Relaxed structures: Im-3m Ta(100) on Pnma SrCO3(101)

10 cells of Ta(100) on 2 of SrCO3(101), with [013] along [010]; the film is strained by −1.3% and −1.9% in the plane and +2.4% along its normal. The learned potential PET-MAD placed the film on the substrate, for up to three pairs of terminations. DFT then relaxed up to 6 Å on each side of the interface, with the rest of the substrate held and the rest of the film rigid, and the same atoms of each slab alone.

The interface (C32O96Sr32Ta70), relaxed in r2SCAN+rVV10:
230
Lattice="10.2148 0 0 0 10.2787 0 0 0 44.8" pbc="T T F"
O 2.699 10.059 7.123
O 4.949 10.053 7.128
O 7.807 10.059 7.123
O 10.057 10.053 7.128
C 3.825 0.295 7.445
C 8.932 0.295 7.445
Sr 1.27 1.914 7.606
Sr 6.378 1.914 7.606
O 0.164 4.204 7.951
O 2.385 4.184 7.977
O 5.272 4.204 7.951
O 7.492 4.184 7.977
O 3.827 1.422 8.105
O 8.934 1.422 8.105
C 1.277 4.77 8.226
C 6.384 4.77 8.226
Sr 1.274 8.334 8.263
Sr 6.381 8.334 8.263
O 1.282 5.925 8.834
O 6.389 5.925 8.834
O 3.829 7.765 8.963
O 8.937 7.765 8.963
Sr 3.829 5.321 9.746
Sr 8.936 5.321 9.746
C 3.829 8.764 9.767
C 8.936 8.764 9.767
O 1.277 1.886 10.041
O 6.384 1.886 10.041
O 2.717 9.292 10.147
O 7.824 9.292 10.147
O 4.94 9.289 10.151
O 10.048 9.289 10.151
Sr 3.83 1.368 10.706
Sr 8.938 1.368 10.706
C 1.278 3.012 10.674
C 6.385 3.012 10.674
O 2.391 3.546 11.023
O 7.498 3.546 11.023
O 0.164 3.553 11.011
O 5.271 3.553 11.011
O 2.717 6.633 11.9
O 4.944 6.63 11.905
O 7.825 6.633 11.9
O 10.051 6.63 11.905
Sr 1.277 8.806 12.234
Sr 6.384 8.806 12.234
C 3.831 7.151 12.285
C 8.938 7.151 12.285
O 0.158 0.875 12.771
O 2.395 0.875 12.771
O 5.266 0.875 12.771
O 7.503 0.875 12.771
Sr 1.277 4.817 13.044
Sr 6.384 4.817 13.044
O 3.831 8.241 12.976
O 8.938 8.241 12.976
C 1.277 1.408 13.144
C 6.384 1.408 13.144
O 3.831 4.31 13.826
O 8.938 4.31 13.826
O 1.277 2.426 13.937
O 6.384 2.426 13.937
C 3.831 5.328 14.619
C 8.938 5.328 14.619
Sr 3.831 1.919 14.719
Sr 8.938 1.919 14.719
O 1.277 8.774 14.787
O 6.384 8.774 14.787
O 2.712 5.861 14.992
O 4.949 5.861 14.992
O 7.82 5.861 14.992
O 10.056 5.861 14.992
Sr 3.831 8.209 15.529
Sr 8.938 8.209 15.529
C 1.277 9.864 15.477
C 6.384 9.864 15.477
O 0.158 0.116 15.853
O 2.395 0.116 15.853
O 5.266 0.116 15.853
O 7.503 0.116 15.853
O 2.712 3.217 16.747
O 4.949 3.217 16.747
O 7.82 3.217 16.747
O 10.056 3.217 16.747
C 3.831 3.748 17.123
C 8.938 3.748 17.123
Sr 1.277 5.403 17.071
Sr 6.384 5.403 17.071
O 0.158 7.751 17.608
O 2.395 7.751 17.608
O 5.266 7.751 17.608
O 7.503 7.751 17.608
O 3.831 4.838 17.813
O 8.938 4.838 17.813
Sr 1.277 1.415 17.881
Sr 6.384 1.415 17.881
C 1.277 8.283 17.981
C 6.384 8.283 17.981
O 3.831 0.907 18.663
O 8.938 0.907 18.663
O 1.277 9.302 18.774
O 6.384 9.302 18.774
C 3.831 1.925 19.456
C 8.938 1.925 19.456
O 1.277 5.37 19.624
O 6.384 5.37 19.624
Sr 3.831 8.794 19.556
Sr 8.938 8.794 19.556
O 2.712 2.458 19.829
O 4.949 2.458 19.829
O 7.82 2.458 19.829
O 10.056 2.458 19.829
Sr 3.815 4.823 20.346
C 6.384 6.444 20.34
C 1.268 6.453 20.324
Sr 8.936 4.783 20.407
O 0.148 6.964 20.707
O 2.378 6.993 20.69
O 5.277 6.999 20.688
O 7.5 6.94 20.766
O 2.717 10.073 21.523
O 10.065 10.069 21.527
O 4.944 10.006 21.678
O 7.843 10.027 21.717
C 3.821 0.304 21.94
Sr 1.294 2.017 21.894
Sr 6.37 1.964 21.881
C 8.976 0.32 21.963
O 5.34 4.448 22.252
O 2.367 4.387 22.45
O 0.136 4.33 22.527
O 3.815 1.43 22.563
O 9.008 1.448 22.574
O 7.533 4.206 22.555
C 6.432 4.842 22.784
Sr 1.273 8.299 22.765
C 1.25 4.894 22.854
Sr 6.396 8.236 22.862
O 6.443 5.842 23.597
O 1.244 5.92 23.625
O 4.006 7.749 23.705
O 8.688 7.786 24.009
Sr 3.923 5.357 24.338
O 6.564 1.508 24.364
O 1.414 2.185 24.456
Sr 8.866 5.352 24.534
C 3.802 8.718 24.531
O 2.735 9.405 24.457
O 10.047 9.489 24.47
O 5.25 3.264 24.688
C 8.967 8.851 24.677
C 6.342 2.662 24.889
Sr 3.784 1.273 25.068
Sr 9.082 1.426 25.113
C 1.373 3.172 25.269
O 4.742 9.072 25.368
O 8.088 9.339 25.513
O 7.284 3.206 25.63
O 0.199 3.569 25.683
O 2.448 3.743 25.67
Ta 4.778 8.592 27.574
Ta 2.899 4.738 27.723
Ta 7.997 9.527 27.694
Ta 6.841 2.758 27.791
Ta 10.017 3.792 27.83
Ta 5.693 5.817 27.79
Ta 1.944 7.529 27.797
Ta 0.943 0.365 27.943
Ta 8.994 6.627 27.97
Ta 3.867 1.599 28.158
Ta 8.944 1.526 29.188
Ta 5.985 0.473 29.266
Ta 1.755 2.585 29.388
Ta 4.883 3.683 29.44
Ta 7.933 4.619 29.422
Ta 6.869 7.711 29.38
Ta 9.997 8.714 29.396
Ta 2.899 9.682 29.406
Ta 0.85 5.643 29.482
Ta 3.858 6.698 29.558
Ta 0.773 0.497 31.019
Ta 3.879 1.538 31.04
Ta 6.962 2.55 31.022
Ta 7.944 9.784 31.024
Ta 9.975 3.551 31.07
Ta 5.929 5.65 31.137
Ta 8.957 6.682 31.076
Ta 1.797 7.722 31.148
Ta 4.909 8.772 31.125
Ta 2.832 4.588 31.153
Ta 5.903 0.505 32.77
Ta 8.967 1.533 32.77
Ta 1.817 2.561 32.77
Ta 4.881 3.589 32.77
Ta 7.946 4.617 32.77
Ta 0.795 5.645 32.77
Ta 3.86 6.673 32.77
Ta 6.924 7.7 32.77
Ta 9.989 8.728 32.77
Ta 2.838 9.756 32.77
Ta 0.794 0.505 34.48
Ta 3.858 1.533 34.48
Ta 6.923 2.561 34.48
Ta 9.987 3.588 34.48
Ta 2.837 4.616 34.48
Ta 5.901 5.644 34.48
Ta 8.966 6.672 34.48
Ta 1.815 7.7 34.48
Ta 4.88 8.728 34.48
Ta 7.944 9.756 34.48
Ta 5.9 0.505 36.17
Ta 8.964 1.533 36.17
Ta 1.814 2.561 36.17
Ta 4.878 3.589 36.17
Ta 7.943 4.617 36.17
Ta 0.792 5.645 36.17
Ta 3.857 6.673 36.17
Ta 6.921 7.7 36.17
Ta 9.986 8.728 36.17
Ta 2.835 9.756 36.17
Ta 0.79 0.507 37.662
Ta 3.855 1.535 37.662
Ta 6.919 2.563 37.662
Ta 9.984 3.591 37.662
Ta 2.833 4.618 37.662
Ta 5.898 5.646 37.662
Ta 8.962 6.674 37.662
Ta 1.812 7.702 37.662
Ta 4.876 8.73 37.662
Ta 7.941 9.758 37.662

The strained slab of Im-3m Ta(100) alone (Ta70), relaxed in r2SCAN+rVV10:
70
Lattice="10.2148 0 0 0 10.2787 0 0 0 23.04" pbc="T T F"
Ta 0.801 0.566 6.622
Ta 3.865 1.593 6.622
Ta 6.929 2.621 6.622
Ta 9.994 3.649 6.622
Ta 2.844 4.677 6.622
Ta 5.908 5.705 6.622
Ta 8.973 6.733 6.622
Ta 1.822 7.761 6.622
Ta 4.886 8.789 6.622
Ta 7.951 9.816 6.622
Ta 5.909 0.565 8.14
Ta 8.973 1.593 8.14
Ta 1.823 2.621 8.14
Ta 4.887 3.649 8.14
Ta 7.952 4.677 8.14
Ta 0.801 5.705 8.14
Ta 3.866 6.732 8.14
Ta 6.93 7.76 8.14
Ta 9.995 8.788 8.14
Ta 2.844 9.816 8.14
Ta 0.802 0.565 9.808
Ta 3.866 1.593 9.808
Ta 6.931 2.621 9.808
Ta 9.995 3.648 9.808
Ta 2.845 4.676 9.808
Ta 5.909 5.704 9.808
Ta 8.974 6.732 9.808
Ta 1.823 7.76 9.808
Ta 4.888 8.788 9.808
Ta 7.952 9.816 9.808
Ta 5.909 0.565 11.517
Ta 8.974 1.593 11.517
Ta 1.823 2.621 11.517
Ta 4.888 3.648 11.517
Ta 7.952 4.676 11.517
Ta 0.802 5.704 11.517
Ta 3.866 6.732 11.517
Ta 6.931 7.76 11.517
Ta 9.995 8.788 11.517
Ta 2.845 9.816 11.517
Ta 0.8 0.564 13.227
Ta 3.865 1.592 13.227
Ta 6.929 2.62 13.227
Ta 9.994 3.648 13.227
Ta 2.843 4.676 13.227
Ta 5.908 5.704 13.227
Ta 8.972 6.731 13.227
Ta 1.822 7.759 13.227
Ta 4.886 8.787 13.227
Ta 7.951 9.815 13.227
Ta 5.906 0.565 14.917
Ta 8.971 1.593 14.917
Ta 1.82 2.62 14.917
Ta 4.885 3.648 14.917
Ta 7.949 4.676 14.917
Ta 0.799 5.704 14.917
Ta 3.863 6.732 14.917
Ta 6.928 7.76 14.917
Ta 9.992 8.788 14.917
Ta 2.842 9.816 14.917
Ta 0.797 0.566 16.408
Ta 3.861 1.594 16.408
Ta 6.926 2.622 16.408
Ta 9.99 3.65 16.408
Ta 2.84 4.678 16.408
Ta 5.904 5.706 16.408
Ta 8.969 6.734 16.408
Ta 1.818 7.761 16.408
Ta 4.883 8.789 16.408
Ta 7.947 9.817 16.408
